Relaxed point defects in BaZnGeSe4 (Ama2)

Each is one defect in a periodic cell, named by the atoms that it adds and removes. Nearby atoms may have rearranged, and its site needn't be the most stable one. Unless it was free, the lattice is the bulk crystal's, which may come from another functional.

Se in place of one Ge atom (Ba8Ge7Se33Zn8, charge +1, atomic moments summing to 0.6 μB), loosely relaxed in r2SCAN:
56
Lattice="0 -11.0968 -6.4979 0 11.0968 -6.4979 11.3972 0 -6.4979" pbc="T T T"
Ba 11.385 -0.006 -19.461
Zn 8.543 -1.662 -16.776
Ge 8.707 2.413 -16.396
Se 10.79 2.456 -15.308
Se 6.969 2.629 -14.768
Se 8.534 -4.869 -14.566
Se 8.538 -1.131 -14.44
Zn 8.904 -6.959 -13.425
Zn 8.188 4.15 -13.416
Ge 8.539 -3.061 -13.046
Ba 5.71 -0.006 -12.962
Ge 8.56 8.037 -13.046
Se 6.73 -2.843 -11.523
Se 10.366 -2.85 -11.549
Se 6.734 8.249 -11.547
Se 10.37 8.252 -11.527
Se 8.459 -10.466 -11.368
Se 8.637 0.635 -11.366
Se 2.849 -0.674 -11.27
Se 2.851 -4.407 -11.177
Se 8.557 -6.65 -11.134
Se 0.902 2.686 -11.102
Se 4.81 2.681 -11.098
Se 8.542 4.45 -11.126
Zn 8.559 -1.66 -10.28
Zn 2.854 1.537 -10.136
Ge 8.396 2.413 -9.89
Ba 5.677 -5.548 -9.796
Ge 2.851 -2.472 -9.787
Ba 5.653 5.612 -9.742
Se 6.327 2.469 -8.781
Se 1.024 -2.704 -8.287
Se 4.681 -2.702 -8.291
Se 10.146 2.63 -8.277
Se 1.035 8.414 -8.251
Se 4.668 8.415 -8.254
Se 2.849 -6.111 -8.136
Se 8.565 -4.867 -8.069
Se 2.851 4.909 -7.982
Se 2.847 -10.01 -7.917
Se 8.557 -1.131 -7.944
Se 2.849 1.116 -7.792
Zn 2.853 -3.875 -7.037
Zn 2.851 7.24 -7.003
Se 2.867 -8.027 -6.495
Ba 0.039 -0.026 -6.538
Ba 5.661 -0.023 -6.539
Ge 2.85 3.113 -6.488
Se 1.014 2.846 -5
Se 4.686 2.846 -5
Se 2.851 -4.381 -4.688
Se 2.849 -0.611 -4.704
Zn 2.85 1.719 -3.74
Ge 2.85 -2.446 -3.271
Ba 0.025 5.551 -3.299
Ba 0.05 -5.484 -3.246

Ba in place of one Se atom (Ba9Ge8Se31Zn8, charge +2), loosely relaxed in r2SCAN:
56
Lattice="0 -11.0968 -6.4979 0 11.0968 -6.4979 11.3972 0 -6.4979" pbc="T T T"
Zn 8.597 -1.692 -16.724
Ge 8.634 2.396 -16.255
Ba 11.305 5.625 -15.637
Se 6.725 2.659 -14.872
Se 10.371 2.64 -14.658
Se 8.596 -4.946 -14.518
Se 8.558 -1.167 -14.389
Zn 8.448 -7.306 -13.471
Zn 8.451 3.746 -13.474
Ba 5.65 0.024 -13.098
Ge 8.5 -3.11 -13.03
Ge 8.482 8.01 -13.005
Se 6.668 -2.862 -11.557
Se 4.521 2.879 -11.604
Se 10.38 8.284 -11.6
Se 10.31 -2.918 -11.444
Se 6.739 8.246 -11.421
Se 8.661 -10.481 -11.256
Se 8.56 0.613 -11.252
Se 2.95 -4.402 -11.232
Se 2.812 -0.651 -11.248
Se 8.465 4.348 -11.169
Se 8.775 -6.734 -11.142
Zn 8.406 -1.677 -10.242
Zn 3.455 1.414 -10.114
Ba 5.711 -5.589 -9.802
Ge 2.869 -2.507 -9.798
Ge 8.535 2.427 -9.775
Ba 5.636 5.47 -9.814
Se 4.711 8.365 -8.394
Se 1.026 -2.858 -8.314
Se 4.706 -2.693 -8.303
Se 10.401 2.793 -8.291
Se 6.724 2.641 -8.237
Se 1.098 8.448 -8.201
Se 2.857 -6.252 -8.071
Se 2.892 4.873 -7.979
Se 2.811 -9.977 -7.919
Se 8.374 -4.962 -7.907
Se 8.505 -1.165 -7.916
Se 2.886 1.075 -7.878
Zn 3.034 -3.964 -7.059
Zn 2.972 7.261 -7.038
Ba 0.069 -5.589 -6.468
Ba 0.017 -0.12 -6.534
Ge 2.922 3.041 -6.522
Ge 2.415 -8.06 -6.435
Ba 5.725 -0.039 -6.407
Se 1.057 2.715 -5.094
Se 4.697 2.802 -4.98
Se 2.835 -0.703 -4.818
Se 2.712 -4.469 -4.683
Ba 0.055 5.494 -3.81
Zn 2.857 1.595 -3.739
Ge 2.83 -2.475 -3.325
Ba 0.009 0.04 -0.113

Ba in place of one Se atom (Ba9Ge8Se31Zn8, charge +4), loosely relaxed in r2SCAN:
56
Lattice="0 -11.0968 -6.4979 0 11.0968 -6.4979 11.3972 0 -6.4979" pbc="T T T"
Zn 8.517 -1.718 -16.663
Ge 8.468 2.436 -16.269
Ba 11.114 5.69 -15.48
Se 6.476 2.712 -14.593
Se 8.679 -4.963 -14.46
Se 10.028 2.646 -14.53
Se 8.583 -1.2 -14.338
Zn 8.423 -7.3 -13.455
Zn 8.26 3.918 -13.34
Ge 8.569 -3.14 -12.974
Ba 5.745 -0.183 -12.962
Ge 8.386 8.039 -12.937
Se 10.306 8.278 -11.556
Se 6.75 -2.916 -11.489
Se 4.636 2.829 -11.515
Se 10.379 -2.94 -11.395
Se 2.73 -0.722 -11.366
Se 6.645 8.291 -11.368
Se 2.913 -4.439 -11.296
Se 8.503 -10.476 -11.182
Se 8.619 0.604 -11.198
Se 8.662 -6.706 -11.11
Se 8.463 4.377 -11.042
Zn 8.469 -1.682 -10.194
Zn 3.316 1.305 -10.241
Ba 5.676 -5.55 -9.897
Ge 2.858 -2.552 -9.87
Ge 8.544 2.406 -9.716
Ba 5.687 5.526 -9.695
Se 4.729 -2.622 -8.416
Se 4.706 8.378 -8.378
Se 1.079 -2.942 -8.298
Se 6.712 2.633 -8.217
Se 10.415 2.792 -8.216
Se 1.093 8.496 -8.246
Se 2.796 4.883 -8.073
Se 2.929 -10.051 -8.025
Se 2.975 -6.168 -8.034
Se 2.821 1.098 -7.971
Se 8.184 -4.914 -7.855
Se 8.468 -1.159 -7.871
Ge 3.969 -8.116 -7.286
Zn 2.934 7.246 -7.093
Zn 3.102 -3.582 -6.907
Ba 0 -0.131 -6.565
Ba 11.302 -0.013 -6.6
Ge 2.867 3.066 -6.604
Ba 5.682 -0.021 -6.472
Ba 0.146 -5.632 -6.386
Se 1.031 2.696 -5.149
Se 4.656 2.816 -5.062
Se 2.826 -0.783 -4.921
Se 2.792 -4.475 -4.693
Zn 2.867 1.505 -3.906
Ba 0.035 5.471 -3.817
Ge 2.849 -2.489 -3.338

Ba in place of one Se atom (Ba9Ge8Se31Zn8, charge -2), loosely relaxed in r2SCAN:
56
Lattice="0 -11.0968 -6.4979 0 11.0968 -6.4979 11.3972 0 -6.4979" pbc="T T T"
Zn 8.84 -1.642 -17.069
Se 10.248 2.659 -14.9
Se 8.549 -1.117 -14.704
Se 8.514 -4.928 -14.622
Se 6.414 3.075 -14.431
Zn 8.475 3.927 -13.56
Se 11.019 -7.596 -13.258
Zn 8.613 -7.188 -13.327
Ge 8.485 -3.046 -13.283
Ba 5.758 0.164 -13.196
Ba 11.246 0.049 -13.06
Ge 8.619 7.909 -13.123
Se 9.157 -10.668 -11.828
Se 6.621 -2.836 -11.821
Se 10.297 -2.849 -11.728
Se 10.516 8.046 -11.727
Se 6.825 8.223 -11.576
Se 4.871 2.869 -11.468
Se 8.509 0.602 -11.355
Se 2.809 -4.312 -11.15
Se 8.633 4.467 -11.23
Se 3.13 -0.536 -11.118
Se 8.195 -6.688 -11.033
Ba 0.472 1.425 -10.83
Zn 8.399 -1.744 -10.497
Ba 11.159 -5.567 -10.046
Zn 3.925 1.5 -9.878
Ge 8.049 -8.878 -9.788
Ge 8.922 2.516 -9.826
Ba 5.769 5.493 -9.789
Ba 5.634 -5.437 -9.69
Ge 2.897 -2.41 -9.712
Ba 0.025 -5.653 -9.549
Se 1.019 -2.637 -8.277
Se 0.93 8.367 -8.327
Se 4.585 8.389 -8.293
Se 8.566 -4.93 -8.165
Se 8.32 -1.353 -8.158
Ba 10.919 0.513 -8.218
Se 6.988 2.689 -8.245
Se 4.654 -2.635 -8.147
Se 2.955 -6.196 -7.981
Se 2.745 4.902 -7.936
Se 2.745 -9.918 -7.767
Se 2.842 1.163 -7.813
Zn 2.829 -3.94 -7.022
Zn 2.766 7.281 -7
Ba 5.943 0.082 -6.366
Ge 2.82 3.123 -6.409
Ge 2.584 -7.882 -6.276
Se 0.988 2.766 -4.905
Se 4.62 2.857 -4.89
Se 2.795 -0.65 -4.759
Se 2.8 -4.453 -4.673
Zn 2.861 1.62 -3.616
Ge 2.771 -2.492 -3.311

Ba in place of one Se atom (Ba9Ge8Se31Zn8, charge +3, atomic moments summing to 0.6 μB), loosely relaxed in r2SCAN:
56
Lattice="0 -11.0968 -6.4979 0 11.0968 -6.4979 11.3972 0 -6.4979" pbc="T T T"
Zn 8.568 -1.682 -16.732
Ge 8.627 2.398 -16.254
Ba 11.268 5.651 -15.601
Se 6.714 2.658 -14.874
Se 10.361 2.64 -14.659
Se 8.598 -4.939 -14.513
Se 8.574 -1.164 -14.396
Zn 8.419 -7.298 -13.468
Zn 8.446 3.733 -13.468
Ba 5.717 -0.003 -13.086
Ge 8.503 -3.098 -13.031
Ge 8.451 8.005 -12.997
Se 6.667 -2.855 -11.566
Se 10.354 8.287 -11.6
Se 4.529 2.867 -11.528
Se 10.308 -2.911 -11.438
Se 6.711 8.255 -11.415
Se 8.643 -10.475 -11.258
Se 2.807 -0.695 -11.289
Se 2.946 -4.436 -11.215
Se 8.575 0.612 -11.236
Se 8.432 4.34 -11.166
Se 8.784 -6.733 -11.144
Ba 11.396 5.501 -10.341
Zn 8.405 -1.68 -10.239
Zn 3.408 1.317 -10.111
Ba 5.768 -5.571 -9.846
Ge 2.875 -2.53 -9.804
Ge 8.527 2.428 -9.764
Ba 5.667 5.522 -9.761
Se 4.708 8.384 -8.369
Se 1.036 -2.874 -8.305
Se 4.713 -2.691 -8.307
Se 10.395 2.812 -8.277
Se 6.707 2.641 -8.242
Se 1.109 8.449 -8.177
Se 2.863 -6.196 -8.081
Se 2.822 -10.033 -7.956
Se 2.887 4.882 -7.997
Se 8.346 -4.972 -7.883
Se 8.472 -1.175 -7.914
Se 2.886 1.067 -7.862
Zn 3.031 -3.849 -6.993
Zn 2.983 7.244 -7.021
Ge 2.774 -8.071 -6.646
Ba 11.335 -0.002 -6.623
Ba 0.012 -0.117 -6.534
Ge 2.92 3.058 -6.534
Ba 0.045 -5.564 -6.449
Ba 5.722 -0.029 -6.397
Se 1.052 2.725 -5.103
Se 4.683 2.815 -4.974
Se 2.826 -0.721 -4.814
Se 2.716 -4.479 -4.667
Zn 2.845 1.588 -3.801
Ge 2.829 -2.482 -3.305

Ba in place of one Se atom (Ba9Ge8Se31Zn8, charge -1, atomic moments summing to 0.6 μB), relaxed in r2SCAN:
56
Lattice="0 -11.0968 -6.4979 0 11.0968 -6.4979 11.3972 0 -6.4979" pbc="T T T"
Zn 8.494 -1.783 -16.782
Ge 8.38 2.568 -16.257
Se 10.439 2.67 -15.032
Se 6.764 2.844 -14.57
Se 8.582 -4.947 -14.472
Se 8.523 -1.195 -14.489
Se 10.886 -8.086 -13.542
Zn 8.586 4.094 -13.474
Zn 8.606 -7.329 -13.385
Ba 11.322 0.016 -13.153
Ge 8.541 -3.109 -13.052
Ba 5.733 0.028 -13.125
Ge 8.647 8.123 -13.089
Se 6.681 -2.873 -11.583
Se 6.748 8.234 -11.637
Se 10.349 -2.785 -11.526
Se 4.901 2.865 -11.544
Se 10.431 8.46 -11.55
Se 8.504 0.613 -11.441
Se 3.023 -0.618 -11.271
Ba 0.08 0.871 -11.269
Se 2.805 -4.399 -11.201
Se 8.646 4.505 -11.162
Se 8.245 -10.414 -11.15
Se 8.356 -6.573 -11.083
Zn 8.402 -1.59 -10.348
Zn 3.766 1.463 -10.071
Ge 2.875 -2.464 -9.814
Ge 8.868 2.448 -9.779
Ba 5.613 -5.522 -9.698
Ba 5.786 5.485 -9.745
Ba 0.056 -5.734 -9.513
Ba 11.314 0.388 -9.048
Se 1.02 -2.677 -8.34
Se 4.661 -2.667 -8.275
Se 6.888 2.697 -8.25
Se 0.999 8.368 -8.26
Se 4.663 8.412 -8.33
Se 8.665 -4.786 -8.104
Se 2.844 4.969 -8.145
Se 8.485 -1.044 -7.989
Se 2.773 1.174 -7.973
Se 2.954 -6.242 -7.88
Se 2.817 -9.883 -7.738
Zn 2.841 -3.911 -7.075
Zn 2.886 7.18 -7.063
Ba 5.601 0.085 -6.524
Ge 2.773 3.178 -6.452
Ge 2.573 -7.948 -6.15
Se 4.701 2.837 -4.905
Se 0.854 2.654 -4.757
Se 2.88 -4.37 -4.728
Se 2.659 -0.557 -4.642
Zn 2.934 1.851 -3.566
Ba 0.014 -5.518 -3.424
Ge 2.809 -2.469 -3.296

Zn in place of one Se atom (Ba8Ge8Se31Zn9, charge +2), relaxed in r2SCAN:
56
Lattice="0 -11.0968 -6.4979 0 11.0968 -6.4979 11.3972 0 -6.4979" pbc="T T T"
Zn 8.544 -1.698 -16.82
Ge 8.526 2.405 -16.366
Se 10.392 2.673 -14.91
Se 6.746 2.653 -14.811
Se 8.525 -4.952 -14.561
Se 8.564 -1.182 -14.485
Zn 8.595 3.809 -13.599
Ge 8.535 -3.124 -13.104
Ba 5.793 -0.022 -13.086
Ge 8.555 7.973 -13.104
Zn 2.845 -2.579 -12.814
Se 6.729 -2.885 -11.567
Se 10.375 -2.846 -11.615
Se 1.015 2.802 -11.609
Se 4.68 2.803 -11.613
Se 10.364 8.21 -11.571
Se 6.719 8.251 -11.609
Se 8.505 -10.499 -11.345
Se 8.441 -6.763 -11.27
Se 8.583 0.597 -11.347
Se 8.644 4.334 -11.269
Se 2.844 -4.47 -11.156
Se 2.847 -0.755 -11.228
Zn 8.55 -1.698 -10.322
Zn 2.849 1.985 -10.229
Ba 11.2 -5.606 -10.017
Ba 5.888 5.489 -10.016
Ge 8.562 2.403 -9.869
Ba 5.74 -5.59 -9.75
Ba 11.347 5.508 -9.749
Ge 2.847 -2.538 -9.638
Se 6.7 2.673 -8.409
Se 10.346 2.649 -8.319
Se 1.03 -2.778 -8.18
Se 4.667 -2.777 -8.185
Se 2.845 -6.246 -8.064
Se 8.564 -4.95 -8.065
Se 2.844 -10.048 -7.969
Se 8.523 -1.182 -7.986
Se 1.105 7.95 -8.046
Se 4.588 7.947 -8.047
Se 2.845 1.474 -7.942
Zn 2.848 5.988 -7.182
Zn 8.5 3.806 -7.101
Zn 2.849 -4.011 -6.936
Ge 2.846 -8.084 -6.629
Ba 0.039 0.048 -6.558
Ba 5.653 0.047 -6.557
Ba 11.294 -0.022 -6.587
Ge 2.845 3.481 -6.547
Se 4.641 2.895 -5.053
Se 1.052 2.894 -5.049
Se 2.846 -4.62 -4.597
Se 2.847 -0.807 -4.573
Zn 2.849 1.718 -3.793
Ge 2.846 -2.707 -3.208

Zn in place of one Se atom (Ba8Ge8Se31Zn9, charge +4), relaxed in r2SCAN:
56
Lattice="0 -11.0968 -6.4979 0 11.0968 -6.4979 11.3972 0 -6.4979" pbc="T T T"
Zn 8.585 -1.707 -16.817
Ge 8.757 2.327 -16.515
Se 10.927 2.316 -15.436
Se 7.045 2.528 -14.855
Se 8.579 -4.876 -14.59
Se 8.508 -1.14 -14.484
Zn 8.609 -7.08 -13.548
Zn 8.09 4.112 -13.447
Ge 8.517 -3.076 -13.104
Ge 8.522 7.975 -13.102
Ba 5.687 -0.034 -12.989
Ba 11.245 -0.024 -12.899
Se 6.652 -2.891 -11.64
Se 4.77 3.012 -11.579
Se 10.365 8.23 -11.639
Se 6.728 8.251 -11.589
Se 8.519 -10.543 -11.462
Se 10.296 -2.861 -11.544
Se 8.414 0.61 -11.285
Se 8.611 -6.723 -11.202
Se 2.784 -4.359 -11.223
Se 2.429 -0.507 -11.233
Se 8.47 4.427 -11.168
Zn 8.43 -1.766 -10.315
Ba 5.705 -5.527 -9.875
Ba 11.395 -5.508 -9.858
Ge 8.367 2.439 -9.869
Ba 11.32 5.58 -9.855
Ge 2.661 -2.426 -9.82
Ba 5.802 5.83 -9.751
Zn 1.278 0.927 -9.739
Zn 4.177 2.835 -9.181
Se 4.591 -2.588 -8.444
Se 10.179 2.684 -8.356
Se 6.542 2.726 -8.308
Se 0.98 8.315 -8.307
Se 4.598 8.506 -8.286
Se 0.939 -2.724 -8.229
Se 8.544 -4.938 -8.114
Se 2.913 4.792 -8.081
Se 2.79 -6.039 -7.985
Se 8.399 -1.21 -8.011
Se 2.842 -9.894 -7.884
Se 2.916 1.159 -7.927
Zn 2.894 -3.576 -6.954
Zn 2.846 7.402 -6.993
Ge 3.304 -7.897 -6.856
Ba 11.208 -0.093 -6.816
Ba 5.658 -0.067 -6.47
Ge 2.764 3.099 -6.419
Se 0.931 2.832 -4.993
Se 4.611 2.822 -4.985
Se 2.744 -0.632 -4.777
Se 2.874 -4.388 -4.711
Zn 2.775 1.642 -3.775
Ge 2.788 -2.457 -3.323

Zn in place of one Se atom (Ba8Ge8Se31Zn9, charge -2), relaxed in r2SCAN:
56
Lattice="0 -11.0968 -6.4979 0 11.0968 -6.4979 11.3972 0 -6.4979" pbc="T T T"
Zn 8.539 -1.691 -16.82
Ge 8.488 2.475 -16.241
Se 10.336 2.734 -14.765
Se 6.683 2.719 -14.728
Se 8.487 -4.938 -14.526
Se 8.472 -1.161 -14.497
Se 10.955 -7.781 -13.521
Zn 8.533 3.904 -13.466
Zn 8.602 -7.245 -13.372
Ge 8.495 -3.101 -13.108
Ba 11.298 -0.007 -13.067
Ge 8.533 8.008 -13.081
Ba 5.595 0.01 -13.023
Se 10.325 -2.864 -11.596
Se 6.676 -2.845 -11.597
Zn 0.848 2.859 -11.554
Se 10.362 8.246 -11.576
Se 6.701 8.265 -11.583
Se 8.414 0.626 -11.426
Se 4.689 2.742 -11.447
Se 8.555 -10.426 -11.26
Se 2.766 -4.362 -11.258
Se 2.672 -0.561 -11.271
Se 8.629 4.394 -11.16
Se 8.405 -6.634 -11.041
Zn 8.503 -1.578 -10.398
Zn 2.657 1.86 -10.246
Ge 2.756 -2.412 -9.864
Ba 5.662 -5.473 -9.832
Ba 11.307 -5.526 -9.793
Ge 9.045 2.327 -9.752
Ba 5.765 5.364 -9.829
Ba 0.017 -5.666 -9.623
Se 4.621 -2.597 -8.386
Se 4.653 8.322 -8.379
Se 1.014 8.373 -8.403
Se 0.988 -2.734 -8.299
Se 7.024 2.657 -8.251
Se 3.05 -6.149 -8.217
Se 8.506 -4.887 -8.068
Se 2.87 -9.977 -7.972
Se 8.525 -1.155 -8.007
Se 2.779 4.878 -8.038
Se 2.811 1.139 -7.922
Zn 2.881 -3.946 -7.144
Zn 2.823 7.22 -7.093
Ba 11.364 -0.027 -6.715
Ge 2.821 -7.912 -6.551
Ba 5.729 0.091 -6.614
Ge 2.781 3.066 -6.536
Se 0.973 2.782 -5.005
Se 4.611 2.854 -5.036
Se 2.84 -0.699 -4.886
Se 2.836 -4.482 -4.78
Zn 2.838 1.599 -3.784
Ge 2.857 -2.516 -3.418

Zn in place of one Se atom (Ba8Ge8Se31Zn9, charge +1, atomic moments summing to 0.6 μB), loosely relaxed in r2SCAN:
56
Lattice="0 -11.0968 -6.4979 0 11.0968 -6.4979 11.3972 0 -6.4979" pbc="T T T"
Zn 8.563 -1.696 -16.798
Ge 8.553 2.427 -16.329
Se 6.758 2.684 -14.791
Se 10.397 2.697 -14.841
Se 8.557 -4.93 -14.555
Se 8.576 -1.171 -14.462
Zn 8.512 -7.249 -13.557
Zn 8.582 3.848 -13.557
Ge 8.544 -3.114 -13.083
Ba 5.779 0.014 -13.073
Ge 8.546 7.983 -13.083
Zn 2.849 -2.674 -13.004
Se 6.721 -2.874 -11.571
Se 10.363 -2.85 -11.567
Se 6.73 8.248 -11.563
Se 10.372 8.221 -11.574
Se 1.028 2.813 -11.545
Se 4.667 2.815 -11.549
Se 8.529 -10.482 -11.305
Se 2.845 -4.456 -11.29
Se 2.846 -0.804 -11.31
Se 8.559 0.615 -11.303
Se 8.512 -6.728 -11.222
Se 8.574 4.37 -11.223
Zn 8.531 -1.696 -10.299
Zn 2.849 1.788 -10.246
Ba 11.293 -5.549 -9.878
Ba 5.794 5.548 -9.876
Ba 5.702 -5.614 -9.813
Ge 8.536 2.429 -9.83
Ba 11.385 5.483 -9.813
Ge 2.847 -2.57 -9.707
Se 6.694 2.699 -8.339
Se 10.334 2.683 -8.297
Se 1.023 -2.796 -8.234
Se 4.672 -2.796 -8.236
Se 1.034 8.322 -8.201
Se 4.662 8.325 -8.206
Se 8.532 -4.93 -8.058
Se 2.845 -6.235 -8.035
Se 8.511 -1.171 -7.964
Se 2.845 1.14 -7.982
Se 2.845 -10.026 -7.92
Zn 2.85 5.682 -7.289
Zn 2.847 -3.979 -6.952
Ge 2.846 -8.062 -6.58
Ba 0.021 0.004 -6.551
Ba 5.67 0.003 -6.552
Ba 11.31 0.014 -6.575
Ge 2.844 3.17 -6.563
Se 1.019 2.762 -4.999
Se 4.674 2.766 -5.007
Se 2.845 -0.737 -4.738
Se 2.845 -4.515 -4.591
Zn 2.849 1.621 -3.782
Ge 2.846 -2.541 -3.26

Zn in place of one Se atom (Ba8Ge8Se31Zn9, charge +3, atomic moments summing to 0.6 μB), relaxed in r2SCAN:
56
Lattice="0 -11.0968 -6.4979 0 11.0968 -6.4979 11.3972 0 -6.4979" pbc="T T T"
Zn 8.602 -1.705 -16.807
Ge 8.783 2.331 -16.524
Se 10.953 2.317 -15.441
Se 7.081 2.539 -14.864
Se 8.573 -4.864 -14.592
Se 8.479 -1.118 -14.48
Zn 8.593 -7.083 -13.555
Zn 8.105 4.117 -13.432
Ge 8.49 -3.061 -13.107
Ge 8.552 7.975 -13.099
Ba 5.607 0.043 -13.004
Ba 11.258 -0.023 -12.907
Se 6.627 -2.87 -11.641
Se 4.726 3.064 -11.592
Se 6.751 8.247 -11.59
Se 10.384 8.231 -11.623
Se 8.542 -10.544 -11.47
Se 10.277 -2.86 -11.549
Se 8.399 0.624 -11.289
Se 8.628 -6.714 -11.204
Se 2.797 -4.343 -11.246
Se 2.464 -0.5 -11.236
Se 8.504 4.427 -11.153
Zn 8.412 -1.749 -10.327
Ba 5.693 -5.54 -9.838
Ge 2.675 -2.42 -9.823
Zn 1.342 0.991 -9.775
Ge 8.391 2.44 -9.844
Ba 11.385 5.577 -9.806
Ba 5.792 5.806 -9.788
Zn 4.235 2.804 -9.254
Se 4.582 -2.608 -8.429
Se 0.93 -2.684 -8.256
Se 6.589 2.726 -8.26
Se 10.213 2.693 -8.345
Se 0.979 8.29 -8.339
Se 4.603 8.508 -8.319
Se 2.848 -6.133 -8.061
Se 8.577 -4.938 -8.111
Se 2.948 4.792 -8.071
Se 8.414 -1.212 -8.013
Se 2.954 1.183 -7.939
Se 2.774 -9.864 -7.839
Zn 2.847 -3.821 -7.086
Zn 2.861 7.35 -7.045
Ba 11.261 -0.102 -6.842
Ge 2.753 -7.876 -6.498
Ba 5.651 -0.087 -6.461
Ge 2.798 3.102 -6.411
Se 0.95 2.838 -5.008
Se 4.629 2.806 -4.967
Se 2.739 -0.595 -4.765
Se 2.881 -4.378 -4.742
Zn 2.768 1.675 -3.694
Ba 0.047 -5.53 -3.401
Ge 2.787 -2.446 -3.355

Zn in place of one Se atom (Ba8Ge8Se31Zn9, charge -1, atomic moments summing to 0.6 μB), relaxed in r2SCAN:
56
Lattice="0 -11.0968 -6.4979 0 11.0968 -6.4979 11.3972 0 -6.4979" pbc="T T T"
Zn 8.519 -1.698 -16.827
Ge 8.478 2.477 -16.29
Ba 11.379 -5.681 -16.127
Se 10.382 2.73 -14.884
Se 6.72 2.694 -14.723
Se 8.507 -4.932 -14.539
Se 8.486 -1.168 -14.504
Zn 8.574 3.903 -13.509
Se 10.912 -7.819 -13.447
Zn 8.551 -7.203 -13.37
Ge 8.511 -3.102 -13.108
Ba 5.661 -0.044 -13.054
Ba 11.286 0.014 -13.073
Ge 8.512 8 -13.081
Se 6.693 -2.879 -11.592
Se 10.339 -2.843 -11.605
Zn 0.925 2.879 -11.607
Se 10.342 8.236 -11.578
Se 6.679 8.266 -11.588
Se 4.791 2.753 -11.501
Se 8.424 0.635 -11.416
Se 8.528 -10.438 -11.283
Se 2.663 -0.572 -11.305
Se 2.743 -4.358 -11.216
Se 8.628 4.389 -11.199
Se 8.344 -6.608 -11.049
Zn 8.502 -1.581 -10.402
Zn 2.83 1.774 -10.299
Ba 5.615 -5.495 -9.779
Ba 11.259 -5.464 -9.804
Ge 2.731 -2.404 -9.834
Ge 9.05 2.35 -9.767
Ba 5.791 5.416 -9.816
Se 4.591 -2.605 -8.36
Se 1.018 8.377 -8.36
Se 0.965 -2.739 -8.278
Se 7.025 2.662 -8.28
Se 4.65 8.324 -8.347
Se 2.985 -6.18 -8.067
Se 8.479 -4.889 -8.079
Se 2.773 4.89 -8.058
Se 2.868 -9.982 -7.955
Se 8.486 -1.169 -8.014
Se 2.8 1.167 -7.958
Zn 2.85 -3.887 -7.073
Zn 2.825 7.203 -7.065
Ba 11.292 -0.052 -6.737
Ba 5.721 0.096 -6.614
Ge 2.787 3.091 -6.551
Ge 2.949 -8.01 -6.534
Se 0.98 2.793 -5.019
Se 4.614 2.867 -5.046
Se 2.832 -0.681 -4.847
Se 2.829 -4.469 -4.736
Zn 2.84 1.626 -3.791
Ge 2.851 -2.501 -3.378

Zn in place of one Ge atom (Ba8Ge7Se32Zn9, charge -2), relaxed in r2SCAN:
56
Lattice="0 -11.0968 -6.4979 0 11.0968 -6.4979 11.3972 0 -6.4979" pbc="T T T"
Zn 8.557 -1.681 -16.746
Ge 8.547 2.455 -16.256
Se 6.715 2.71 -14.759
Se 10.335 2.71 -14.699
Se 8.547 -4.916 -14.505
Se 8.514 -1.145 -14.405
Zn 8.595 -7.232 -13.464
Zn 8.514 3.864 -13.463
Ge 8.531 -3.099 -13.03
Ba 0.101 0.063 -13.009
Ba 5.601 0.063 -13.009
Ge 8.571 7.998 -13.031
Se 10.358 -2.857 -11.522
Se 6.719 -2.838 -11.509
Se 0.939 2.808 -11.453
Se 4.761 2.81 -11.457
Se 6.745 8.24 -11.52
Se 10.384 8.258 -11.51
Se 8.545 -10.458 -11.244
Se 2.85 -4.353 -11.233
Se 2.851 -0.593 -11.234
Se 8.553 0.64 -11.246
Se 8.516 -6.686 -11.132
Se 8.583 4.411 -11.131
Zn 2.852 1.844 -10.307
Zn 8.545 -1.679 -10.249
Ge 2.851 -2.423 -9.818
Ge 8.552 2.455 -9.758
Ba 5.652 5.457 -9.829
Ba 0.1 -5.565 -9.722
Ba 5.605 -5.565 -9.725
Se 4.679 8.39 -8.351
Se 1.027 -2.67 -8.311
Se 4.677 -2.671 -8.314
Se 10.389 2.708 -8.266
Se 1.027 8.388 -8.348
Se 6.768 2.713 -8.197
Se 2.853 -6.189 -8.084
Se 2.85 -10.059 -7.96
Se 8.554 -4.917 -8.006
Se 2.851 4.923 -7.973
Se 8.584 -1.145 -7.907
Se 2.85 1.167 -7.95
Zn 2.852 -3.99 -7.124
Zn 2.853 7.3 -7.053
Zn 2.849 -8.033 -6.537
Ba 0.009 -0.007 -6.542
Ba 5.693 -0.006 -6.543
Ge 2.851 3.071 -6.531
Se 1.033 2.819 -5.022
Se 4.669 2.818 -5.023
Se 2.852 -0.678 -4.876
Se 2.851 -4.41 -4.738
Zn 2.851 1.598 -3.726
Ge 2.852 -2.464 -3.367
Ba 0.051 -5.64 -3.333
